Relaxed structures from a DFT study of In on Si's site at the intrinsic stacking fault on (111) in SiC (F-43m)

They can include metastable forms, forms that only their symmetry keeps from distorting, and reference structures, such as a clean host or a free molecule. Many lattices were held, and may come from another functional. Learned potentials proposed many of the starting structures, and made any amorphous part.

A periodic cell with the fault and a point defect at one site (132 C, 1 In and 131 Si atoms, charge -1), relaxed in r2SCAN:
264
Lattice="9.2362 -5.3325 0 0 10.6651 0 0 0 27.6685" pbc="T T T"
C 7.697 -2.667 1.872
C 0.003 0.001 1.867
C 3.079 0 1.871
C 6.156 0.001 1.867
C 1.54 2.665 1.871
C 4.618 2.665 1.871
C 7.698 2.666 1.871
C 0 5.332 1.872
C 3.079 5.329 1.867
C 6.159 5.332 1.871
C 1.54 7.997 1.871
C 4.618 7.997 1.872
Si 6.158 -3.556 2.505
Si 1.54 -0.889 2.502
Si 4.618 -0.889 2.502
Si 7.693 -0.887 2.499
Si 0.001 1.777 2.502
Si 3.079 1.777 2.505
Si 6.157 1.777 2.502
Si 1.54 4.443 2.502
Si 4.618 4.442 2.502
Si 7.702 4.446 2.499
Si 0 7.109 2.505
Si 3.079 7.104 2.499
C 6.158 -3.555 4.387
C 1.541 -0.889 4.381
C 4.617 -0.889 4.381
C 7.688 -0.884 4.375
C 0.001 1.779 4.381
C 3.079 1.777 4.385
C 6.157 1.779 4.381
C 1.539 4.442 4.381
C 4.619 4.442 4.381
C 7.706 4.449 4.375
C 0 7.11 4.387
C 3.079 7.099 4.375
Si 7.701 -4.442 5.018
Si 6.154 -1.776 5.018
Si 9.225 -1.772 5.004
Si 1.541 0.889 5.021
Si 4.617 0.889 5.021
Si 7.693 0.891 5.018
Si 3.079 3.553 5.021
Si 6.169 3.561 5.003
Si 1.539 6.216 5.018
Si 4.619 6.216 5.018
Si 0.004 8.889 5.018
Si 3.079 8.874 5.003
C 7.703 -4.438 6.899
C 6.15 -1.776 6.899
C 9.212 -1.764 6.866
C 1.542 0.89 6.901
C 4.616 0.89 6.901
C 7.691 0.894 6.899
C 3.079 3.552 6.901
C 6.182 3.568 6.866
C 1.537 6.213 6.899
C 4.62 6.213 6.899
C 0.008 8.889 6.899
C 3.079 8.86 6.866
Si 7.69 -2.659 7.531
Si 0.007 0.004 7.535
Si 3.079 -0.038 7.516
Si 6.151 0.004 7.536
Si 9.226 0.002 7.53
Si 1.507 2.685 7.516
Si 4.65 2.685 7.516
Si 7.704 2.673 7.53
Si 3.079 5.325 7.535
Si 6.168 5.334 7.53
Si 1.542 7.989 7.53
Si 4.615 7.989 7.53
C 3.079 -0.222 9.337
C 1.348 2.777 9.338
C 4.81 2.777 9.338
C 7.661 -2.656 9.418
C 0.009 0.005 9.419
C 6.148 0.005 9.42
C 9.209 0.025 9.418
C 7.733 2.677 9.417
C 3.079 5.322 9.419
C 6.185 5.358 9.417
C 1.531 7.962 9.417
C 4.626 7.962 9.417
Si 6.158 -3.555 10.042
Si 9.205 -3.534 10.032
Si 4.616 -0.927 10.032
Si 7.685 -0.882 10.042
In 3.079 1.777 10.048
Si 6.189 1.798 10.032
Si 1.506 4.461 10.032
Si 4.652 4.461 10.032
Si 7.709 4.45 10.042
Si 0 7.11 10.042
Si 3.079 7.096 10.042
Si 1.541 9.738 10.032
C 6.157 -3.555 11.936
C 1.541 -0.888 11.935
C 4.617 -0.888 11.935
C 7.696 -0.888 11.936
C 0.001 1.778 11.935
C 6.156 1.778 11.935
C 1.54 4.442 11.935
C 4.618 4.442 11.935
C 7.698 4.444 11.936
C 0 7.11 11.936
C 3.079 7.109 11.936
C 3.079 1.777 12.177
Si 7.699 -4.442 12.562
Si 3.079 -1.775 12.563
Si 6.154 -1.777 12.562
Si 1.536 0.886 12.604
Si 4.622 0.886 12.604
Si 7.694 0.89 12.562
Si 0.002 3.554 12.563
Si 3.079 3.559 12.604
Si 6.155 3.554 12.563
Si 1.539 6.218 12.562
Si 4.619 6.218 12.562
Si 0.003 8.888 12.562
C 3.079 -1.775 14.465
C 6.159 -1.78 14.462
C 1.518 0.877 14.498
C 4.639 0.877 14.498
C 7.699 0.888 14.462
C 0.002 3.554 14.465
C 3.079 3.579 14.498
C 6.155 3.554 14.465
C 9.234 3.553 14.462
C 1.539 6.224 14.461
C 4.619 6.224 14.461
C 7.694 6.221 14.462
Si 6.158 -3.555 15.085
Si 9.23 -3.557 15.099
Si 4.623 -0.894 15.099
Si 7.698 -0.89 15.086
Si 3.079 1.777 15.083
Si 6.164 1.776 15.099
Si 1.538 4.45 15.099
Si 4.62 4.45 15.099
Si 7.696 4.443 15.086
Si 0 7.11 15.085
Si 3.079 7.111 15.086
Si 1.535 9.772 15.099
C 6.157 -3.555 16.983
C 9.232 -3.552 16.993
C 4.618 -0.894 16.993
C 7.695 -0.888 16.985
C 3.079 1.778 16.986
C 6.162 1.78 16.993
C 1.535 4.446 16.993
C 4.623 4.446 16.993
C 7.699 4.445 16.985
C 0 7.11 16.984
C 3.079 7.108 16.985
C 1.54 9.771 16.993
Si 7.696 -4.443 17.607
Si 6.158 -1.779 17.607
Si 9.233 -1.776 17.61
Si 1.54 0.889 17.605
Si 4.618 0.889 17.605
Si 7.698 0.889 17.607
Si 3.079 3.555 17.605
Si 6.16 3.557 17.61
Si 1.538 6.222 17.607
Si 4.619 6.222 17.607
Si 0 8.886 17.607
Si 3.079 8.884 17.61
C 3.079 -1.779 19.498
C 6.159 -1.778 19.496
C 1.539 0.889 19.495
C 4.618 0.889 19.495
C 7.698 0.888 19.496
C -0.001 3.556 19.498
C 3.079 3.555 19.495
C 6.158 3.556 19.498
C 1.539 6.222 19.496
C 4.618 6.222 19.496
C 7.696 6.221 19.496
C -0.001 8.887 19.496
Si 4.619 -2.666 20.12
Si 7.697 -2.667 20.12
Si 0 0 20.119
Si 3.079 0 20.118
Si 6.158 0 20.118
Si 1.54 2.666 20.118
Si 4.618 2.666 20.118
Si 7.697 2.666 20.12
Si 0.001 5.333 20.12
Si 3.079 5.333 20.119
Si 6.157 5.333 20.12
Si 1.539 7.999 20.12
C 4.619 -2.666 22.008
C 7.697 -2.666 22.007
C 0 0 22.007
C 3.079 0 22.006
C 6.158 0 22.007
C 1.539 2.666 22.006
C 4.618 2.666 22.006
C 7.697 2.666 22.008
C 0 5.333 22.008
C 3.079 5.333 22.007
C 6.157 5.333 22.008
C 1.539 7.999 22.008
Si 6.158 -3.555 22.632
Si 1.54 -0.889 22.632
Si 4.618 -0.889 22.632
Si 7.697 -0.889 22.632
Si 0 1.777 22.632
Si 3.079 1.777 22.631
Si 6.157 1.777 22.631
Si 1.54 4.444 22.632
Si 4.618 4.443 22.632
Si 7.697 4.444 22.632
Si 0 7.11 22.632
Si 3.079 7.11 22.632
C 6.158 -3.555 24.517
C 1.54 -0.889 24.517
C 4.618 -0.889 24.517
C 7.697 -0.889 24.517
C 0 1.778 24.517
C 3.079 1.777 24.515
C 6.158 1.777 24.517
C 1.54 4.443 24.517
C 4.618 4.443 24.517
C 7.697 4.444 24.517
C 0 7.11 24.517
C 3.079 7.11 24.517
Si 7.697 -4.444 25.144
Si 3.079 -1.778 25.145
Si 6.158 -1.778 25.144
Si 1.54 0.889 25.144
Si 4.618 0.889 25.144
Si 7.697 0.889 25.144
Si 0 3.555 25.145
Si 3.079 3.554 25.144
Si 6.158 3.555 25.145
Si 1.539 6.221 25.144
Si 4.619 6.221 25.144
Si 0 8.887 25.144
C 7.697 -4.444 27.028
C 3.079 -1.778 27.029
C 6.158 -1.778 27.028
C 1.54 0.889 27.027
C 4.618 0.888 27.027
C 7.697 0.888 27.028
C 0 3.555 27.029
C 3.079 3.554 27.027
C 6.158 3.554 27.029
C 1.54 6.22 27.028
C 4.619 6.22 27.028
C 0.001 8.887 27.028
Si 4.619 -2.667 27.658
Si 7.697 -2.667 27.658
Si 0.001 0 27.656
Si 3.079 0 27.658
Si 6.157 0 27.656
Si 1.54 2.665 27.658
Si 4.618 2.665 27.658
Si 7.698 2.666 27.658
Si 0 5.332 27.658
Si 3.079 5.331 27.656
Si 6.158 5.332 27.658
Si 1.54 7.998 27.658

A periodic cell with the fault and a point defect at one site (132 C, 1 In and 131 Si atoms, charge -1), relaxed in r2SCAN:
264
Lattice="9.2362 -5.3325 0 0 10.6651 0 0 0 27.6685" pbc="T T T"
C 3.079 -0.221 1.795
C 1.348 2.777 1.795
C 4.809 2.777 1.795
C 7.661 -2.656 1.875
C 0.009 0.005 1.876
C 6.148 0.005 1.876
C 9.209 0.025 1.875
C 7.732 2.677 1.875
C 3.079 5.322 1.876
C 6.185 5.358 1.875
C 1.531 7.963 1.875
C 4.627 7.963 1.875
Si 6.157 -3.555 2.5
Si 9.205 -3.534 2.49
Si 4.616 -0.926 2.49
Si 7.685 -0.882 2.499
In 3.078 1.778 2.509
Si 6.188 1.798 2.49
Si 1.506 4.461 2.49
Si 4.651 4.46 2.49
Si 7.708 4.45 2.499
Si 0 7.11 2.5
Si 3.079 7.097 2.499
Si 1.541 9.739 2.49
C 6.158 -3.555 4.396
C 1.54 -0.887 4.393
C 4.617 -0.888 4.393
C 7.696 -0.888 4.394
C 0.002 1.777 4.393
C 6.156 1.777 4.393
C 1.54 4.442 4.393
C 4.617 4.442 4.393
C 7.698 4.444 4.394
C 0 7.11 4.396
C 3.079 7.109 4.394
C 3.079 1.777 4.637
Si 7.7 -4.443 5.017
Si 3.079 -1.775 5.015
Si 6.155 -1.776 5.017
Si 7.694 0.89 5.017
Si 0.002 3.554 5.015
Si 6.156 3.554 5.015
Si 1.54 6.218 5.017
Si 4.618 6.218 5.017
Si 0.002 8.889 5.017
Si 1.537 0.887 5.06
Si 4.621 0.887 5.06
Si 3.079 3.558 5.06
C 3.079 -1.776 6.912
C 6.161 -1.778 6.913
C 7.699 0.886 6.913
C 0.001 3.554 6.912
C 6.156 3.554 6.911
C 9.233 3.554 6.914
C 1.541 6.224 6.913
C 4.617 6.224 6.913
C 7.695 6.219 6.913
C 1.519 0.877 6.95
C 4.638 0.877 6.95
C 3.079 3.578 6.95
Si 4.619 -2.664 7.533
Si 7.699 -2.668 7.533
Si 3.079 0 7.544
Si 1.54 2.666 7.544
Si 4.618 2.666 7.544
Si 7.695 2.664 7.533
Si 0.003 5.332 7.533
Si 6.155 5.332 7.533
Si 1.539 8.001 7.533
Si 6.166 -0.005 7.551
Si 3.079 5.343 7.551
Si 9.227 5.327 7.551
C 4.619 -2.665 9.427
C 7.698 -2.668 9.427
C 3.079 -0.002 9.435
C 6.165 -0.005 9.439
C 1.538 2.667 9.435
C 4.62 2.667 9.435
C 7.696 2.665 9.427
C 0.002 5.332 9.427
C 3.079 5.341 9.439
C 6.156 5.332 9.427
C 9.229 5.328 9.439
C 1.539 8 9.427
Si 6.158 -3.555 10.047
Si 0 7.11 10.047
Si 4.62 -0.889 10.052
Si 7.702 -0.892 10.053
Si -0.001 1.776 10.052
Si 3.079 1.777 10.052
Si 6.159 1.775 10.052
Si 1.541 4.445 10.052
Si 4.618 4.445 10.052
Si 7.693 4.441 10.053
Si 3.079 7.115 10.053
Si 1.538 9.776 10.052
C 6.158 -3.556 11.938
C 4.619 -0.89 11.941
C 7.7 -0.891 11.941
C 0 1.777 11.941
C 3.079 1.777 11.941
C 6.159 1.777 11.941
C 1.54 4.444 11.941
C 4.618 4.444 11.941
C 7.695 4.442 11.942
C 0 7.11 11.938
C 3.079 7.113 11.942
C 1.539 9.775 11.941
Si 3.079 -1.777 12.569
Si 6.159 -1.778 12.567
Si 1.54 0.888 12.568
Si 4.619 0.888 12.568
Si 7.698 0.887 12.567
Si 0.002 3.554 12.569
Si 3.079 3.555 12.568
Si 6.157 3.554 12.569
Si 1.54 6.222 12.567
Si 4.618 6.222 12.567
Si 7.697 6.22 12.567
Si -0.001 8.887 12.567
C 7.697 -4.445 14.459
C 3.079 -1.777 14.46
C 6.158 -1.778 14.459
C 1.54 0.888 14.459
C 4.619 0.888 14.459
C 7.698 0.888 14.459
C 0.001 3.554 14.46
C 3.079 3.555 14.459
C 6.157 3.554 14.46
C 1.54 6.221 14.459
C 4.618 6.221 14.459
C 0 8.887 14.459
Si 6.158 -3.556 15.088
Si 1.539 -0.889 15.088
Si 4.619 -0.889 15.088
Si 7.698 -0.89 15.088
Si 0 1.777 15.088
Si 3.079 1.777 15.087
Si 6.158 1.777 15.088
Si 1.54 4.443 15.088
Si 4.618 4.444 15.088
Si 7.697 4.443 15.088
Si 0 7.11 15.088
Si 3.079 7.11 15.088
C 6.158 -3.556 16.977
C 1.54 -0.889 16.977
C 4.619 -0.889 16.977
C 7.697 -0.889 16.977
C 0 1.777 16.977
C 3.079 1.777 16.976
C 6.158 1.777 16.977
C 1.54 4.443 16.977
C 4.618 4.443 16.977
C 7.697 4.443 16.977
C 0 7.109 16.977
C 3.079 7.11 16.977
Si 7.697 -4.444 17.603
Si 3.079 -1.778 17.604
Si 6.158 -1.778 17.603
Si 1.54 0.888 17.603
Si 4.618 0.888 17.603
Si 7.697 0.888 17.603
Si 0 3.554 17.604
Si 3.079 3.554 17.603
Si 6.158 3.554 17.604
Si 1.54 6.221 17.603
Si 4.619 6.221 17.603
Si 0 8.887 17.603
C 7.697 -4.444 19.485
C 3.079 -1.778 19.486
C 6.158 -1.778 19.485
C 1.54 0.889 19.484
C 4.618 0.889 19.484
C 7.697 0.888 19.485
C 0 3.555 19.486
C 3.079 3.554 19.484
C 6.158 3.555 19.486
C 1.54 6.221 19.485
C 4.618 6.221 19.485
C 0 8.887 19.485
Si 4.619 -2.667 20.116
Si 7.697 -2.667 20.116
Si 0.001 0 20.114
Si 3.079 0 20.115
Si 6.157 0 20.114
Si 1.54 2.666 20.115
Si 4.618 2.666 20.115
Si 7.697 2.666 20.116
Si 0 5.332 20.116
Si 3.079 5.331 20.114
Si 6.158 5.332 20.116
Si 1.54 7.998 20.116
C 4.618 -2.667 21.997
C 7.697 -2.666 21.997
C 0.002 0.001 21.992
C 3.079 0 21.996
C 6.155 0.001 21.992
C 1.54 2.666 21.996
C 4.618 2.666 21.996
C 7.698 2.666 21.997
C 0 5.332 21.997
C 3.079 5.33 21.992
C 6.158 5.332 21.997
C 1.54 7.998 21.997
Si 6.158 -3.555 22.63
Si 1.54 -0.888 22.628
Si 4.618 -0.888 22.628
Si 7.693 -0.887 22.625
Si 0.001 1.777 22.628
Si 3.079 1.777 22.63
Si 6.157 1.777 22.628
Si 1.54 4.443 22.628
Si 4.618 4.443 22.628
Si 7.701 4.446 22.625
Si 0 7.11 22.63
Si 3.079 7.105 22.625
C 6.157 -3.555 24.511
C 1.541 -0.889 24.506
C 4.616 -0.889 24.506
C 7.688 -0.884 24.5
C 0.001 1.779 24.506
C 3.079 1.777 24.509
C 6.157 1.779 24.506
C 1.538 4.442 24.506
C 4.619 4.442 24.506
C 7.705 4.449 24.5
C 0 7.11 24.511
C 3.079 7.1 24.5
Si 7.7 -4.442 25.142
Si 6.154 -1.776 25.143
Si 9.225 -1.771 25.129
Si 1.54 0.889 25.146
Si 4.617 0.889 25.147
Si 7.693 0.891 25.143
Si 3.079 3.554 25.146
Si 6.169 3.561 25.129
Si 1.539 6.217 25.142
Si 4.618 6.217 25.143
Si 0.004 8.889 25.143
Si 3.079 8.875 25.129
C 7.702 -4.438 27.024
C 6.15 -1.776 27.024
C 9.212 -1.764 26.991
C 1.542 0.89 27.026
C 4.616 0.89 27.026
C 7.691 0.894 27.024
C 3.079 3.552 27.026
C 6.181 3.569 26.992
C 1.537 6.213 27.024
C 4.62 6.213 27.024
C 0.008 8.89 27.024
C 3.079 8.86 26.992
Si 3.079 -0.037 27.642
Si 1.507 2.685 27.642
Si 4.65 2.685 27.642
Si 7.69 -2.659 27.656
Si 0.007 0.004 27.66
Si 6.151 0.004 27.66
Si 9.226 0.002 27.656
Si 7.704 2.674 27.656
Si 3.078 5.325 27.66
Si 6.167 5.335 27.655
Si 1.542 7.989 27.656
Si 4.615 7.989 27.656

A periodic cell with the fault and a point defect at one site (132 C, 1 In and 131 Si atoms, charge -1), relaxed in r2SCAN:
264
Lattice="9.2362 -5.3325 0 0 10.6651 0 0 0 27.6685" pbc="T T T"
C 4.617 -2.666 1.879
C 7.698 -2.668 1.879
C 3.077 -0.001 1.879
C 6.158 -0.001 1.882
C 1.539 2.665 1.879
C 4.619 2.666 1.88
C 7.697 2.667 1.879
C 0 5.331 1.88
C 3.079 5.332 1.882
C 6.159 5.332 1.879
C 1.539 8 1.879
C 0 0 2.123
Si 6.16 -3.557 2.5
Si 1.542 -0.891 2.546
Si 4.616 -0.888 2.502
Si 7.698 -0.892 2.502
Si 0 1.78 2.546
Si 3.077 1.776 2.5
Si 6.16 1.779 2.502
Si 1.539 4.441 2.502
Si 4.621 4.444 2.502
Si 7.694 4.442 2.546
Si 0 7.112 2.5
Si 3.077 7.111 2.502
C 6.159 -3.556 4.397
C 1.56 -0.901 4.436
C 4.62 -0.891 4.399
C 7.698 -0.886 4.399
C 0 1.801 4.436
C 3.077 1.776 4.397
C 6.155 1.777 4.399
C 1.538 4.446 4.399
C 4.616 4.441 4.399
C 7.677 4.432 4.436
C 0 7.111 4.397
C 3.082 7.109 4.399
Si 7.697 -4.444 5.03
Si 3.088 -1.783 5.037
Si 6.16 -1.778 5.018
Si 1.539 0.888 5.03
Si 4.616 0.887 5.018
Si 7.696 0.891 5.018
Si 6.149 3.549 5.037
Si 0 3.565 5.037
Si 3.076 3.554 5.018
Si 1.54 6.223 5.018
Si 4.62 6.219 5.018
Si 0 8.887 5.03
C 7.696 -4.443 6.922
C 3.087 -1.782 6.925
C 6.159 -1.778 6.913
C 1.541 0.89 6.922
C 4.617 0.888 6.912
C 7.697 0.89 6.912
C 0 3.564 6.925
C 3.078 3.555 6.912
C 6.15 3.551 6.925
C 1.54 6.223 6.912
C 4.62 6.22 6.912
C 0 8.886 6.922
Si 4.623 -2.669 7.54
Si 7.698 -2.664 7.539
Si 0 0 7.539
Si 3.08 -0.002 7.539
Si 6.158 0 7.534
Si 1.539 2.668 7.539
Si 4.614 2.664 7.54
Si 7.695 2.666 7.539
Si 0 5.338 7.54
Si 3.079 5.333 7.534
Si 6.157 5.331 7.539
Si 1.542 7.999 7.539
C 4.621 -2.667 9.429
C 7.697 -2.665 9.428
C 0 0 9.428
C 3.08 0 9.428
C 6.158 0.001 9.424
C 1.54 2.668 9.428
C 4.616 2.665 9.429
C 7.697 2.666 9.428
C 0.001 5.336 9.429
C 3.079 5.333 9.425
C 6.157 5.333 9.428
C 1.541 7.999 9.428
Si 1.54 -0.888 10.05
Si 4.62 -0.889 10.049
Si 7.698 -0.887 10.049
Si 6.157 1.778 10.049
Si 1.54 4.445 10.049
Si 4.618 4.444 10.049
Si 3.08 7.11 10.049
Si 6.159 -3.555 10.051
Si 0.001 1.778 10.05
Si 3.078 1.777 10.051
Si 7.697 4.444 10.05
Si 0.001 7.112 10.051
C 6.159 -3.554 11.938
C 1.54 -0.888 11.937
C 4.619 -0.888 11.936
C 7.698 -0.887 11.936
C 0.001 1.778 11.937
C 3.079 1.778 11.937
C 6.158 1.778 11.936
C 1.54 4.445 11.936
C 4.618 4.444 11.936
C 7.697 4.445 11.937
C 0.001 7.112 11.938
C 3.08 7.111 11.936
Si 7.698 -4.443 12.567
Si 3.08 -1.777 12.566
Si 6.159 -1.777 12.566
Si 1.54 0.889 12.567
Si 4.619 0.889 12.566
Si 7.698 0.89 12.566
Si 0.001 3.556 12.566
Si 3.079 3.556 12.566
Si 6.158 3.556 12.566
Si 1.54 6.222 12.566
Si 4.619 6.222 12.567
Si 0.001 8.889 12.567
C 7.698 -4.443 14.455
C 3.08 -1.777 14.455
C 6.158 -1.777 14.455
C 1.54 0.89 14.455
C 4.619 0.89 14.455
C 7.698 0.89 14.455
C 0.001 3.556 14.455
C 3.08 3.556 14.455
C 6.158 3.556 14.455
C 1.54 6.222 14.455
C 4.619 6.222 14.456
C 0.001 8.888 14.455
Si 6.158 -3.554 15.087
Si 1.54 -0.888 15.086
Si 4.619 -0.888 15.086
Si 7.698 -0.888 15.086
Si 0.001 1.778 15.086
Si 3.079 1.778 15.087
Si 6.158 1.778 15.086
Si 1.54 4.445 15.086
Si 4.619 4.445 15.086
Si 7.698 4.445 15.086
Si 0.001 7.111 15.087
Si 3.079 7.111 15.086
C 6.158 -3.554 16.974
C 1.54 -0.888 16.972
C 4.619 -0.888 16.973
C 7.698 -0.888 16.973
C 0.001 1.778 16.972
C 3.08 1.778 16.974
C 6.159 1.778 16.973
C 1.54 4.444 16.973
C 4.619 4.445 16.973
C 7.698 4.445 16.972
C 0.001 7.111 16.974
C 3.079 7.111 16.973
Si 7.698 -4.443 17.602
Si 3.079 -1.776 17.601
Si 6.158 -1.777 17.603
Si 1.54 0.889 17.602
Si 4.619 0.889 17.603
Si 7.698 0.889 17.603
Si 0.001 3.555 17.601
Si 3.08 3.556 17.603
Si 6.159 3.556 17.601
Si 1.54 6.222 17.603
Si 4.618 6.222 17.603
Si 0.001 8.889 17.602
C 7.698 -4.444 19.482
C 3.077 -1.776 19.478
C 6.158 -1.777 19.482
C 1.54 0.889 19.482
C 4.62 0.89 19.482
C 7.698 0.888 19.483
C 0.001 3.553 19.478
C 3.08 3.556 19.482
C 6.16 3.557 19.478
C 1.54 6.221 19.483
C 4.618 6.222 19.482
C 0.001 8.888 19.482
Si 4.615 -2.664 20.111
Si 7.698 -2.666 20.114
Si 0.001 0 20.116
Si 3.079 0 20.114
Si 6.158 0 20.117
Si 1.54 2.666 20.114
Si 4.623 2.669 20.111
Si 7.698 2.667 20.114
Si 0.001 5.328 20.111
Si 3.08 5.333 20.117
Si 6.159 5.333 20.114
Si 1.54 8 20.114
C 4.61 -2.661 21.986
C 7.696 -2.668 21.992
C 0.001 0 21.995
C 3.079 0.002 21.992
C 6.158 0 21.997
C 1.541 2.664 21.992
C 4.628 2.671 21.986
C 7.699 2.666 21.992
C 0.001 5.322 21.986
C 3.079 5.333 21.997
C 6.159 5.334 21.992
C 1.538 7.999 21.992
Si 6.147 -3.549 22.615
Si 1.539 -0.888 22.632
Si 4.615 -0.886 22.628
Si 7.697 -0.894 22.628
Si 0.001 1.776 22.632
Si 3.091 1.784 22.615
Si 6.162 1.78 22.628
Si 1.54 4.439 22.628
Si 4.622 4.446 22.628
Si 7.699 4.444 22.632
Si 0.001 7.097 22.615
Si 3.075 7.112 22.628
C 6.134 -3.542 24.477
C 1.538 -0.888 24.511
C 4.613 -0.883 24.509
C 7.695 -0.897 24.509
C 0 1.774 24.511
C 3.103 1.791 24.477
C 6.166 1.779 24.509
C 1.542 4.435 24.509
C 4.624 4.449 24.509
C 7.7 4.445 24.511
C 0.001 7.082 24.477
C 3.071 7.112 24.509
Si 7.665 -4.426 25.127
Si 3.073 -1.774 25.146
Si 6.148 -1.776 25.141
Si 1.572 0.907 25.127
Si 4.626 0.896 25.141
Si 7.7 0.879 25.141
Si 0.001 3.547 25.146
Si 3.089 3.557 25.141
Si 6.164 3.559 25.146
Si 1.537 6.211 25.141
Si 4.612 6.228 25.141
Si 0.001 8.85 25.127
C 7.506 -4.334 26.949
C 1.731 0.999 26.949
C 0 8.666 26.948
C 3.07 -1.773 27.03
C 6.131 -1.753 27.029
C 4.654 0.899 27.029
C 7.689 0.852 27.029
C 0 3.544 27.03
C 3.106 3.58 27.029
C 6.167 3.559 27.03
C 1.548 6.184 27.029
C 4.583 6.231 27.029
Si 7.664 -2.65 27.644
Si 3.11 0.02 27.643
Si 7.699 2.628 27.644
Si 1.573 2.683 27.644
Si 6.127 5.352 27.643
Si 1.538 7.961 27.643
Si 4.607 -2.66 27.653
In 0.001 -0.001 27.662
Si 6.158 -0.001 27.654
Si 4.63 2.672 27.653
Si 0 5.319 27.654
Si 3.079 5.332 27.655
